Relaxed point defects in GdAc2LaO6 (Pm)

Each is one defect in a periodic cell, named by the atoms that it adds and removes. Nearby atoms may have rearranged, and its site needn't be the most stable one. Unless it was free, the lattice is the bulk crystal's, which may come from another functional.

One interstitial O atom (Ac4Gd2La2O13), relaxed in r2SCAN with the lattice free:
21
Lattice="6.7401 0 -0.2786 0.2507 4.1265 -6.3941 -0.5015 0.0002 12.7882" pbc="T T T"
O 0.337 4.102 -6.332
Gd 2.269 4.064 -4.802
O 5.909 2.062 -2.71
Ac 4.733 4.064 -1.985
La 1.435 2.062 -1.701
O 3.659 2.062 -0.67
Ac 5.533 2.062 1.162
O 4.276 0 1.88
O 4.276 4.123 1.88
O 1.264 2.062 2.018
O 5.629 2.062 3.668
O 2.028 0.003 3.895
O 2.028 4.12 3.895
La 1.112 2.062 4.585
O 3.556 2.062 5.604
O -0.164 0.021 6.456
O 2.526 2.062 6.661
Ac 5.311 2.062 7.59
Gd 1.768 0.06 7.986
O 0.909 2.062 8.63
Ac 4.231 0.059 10.803
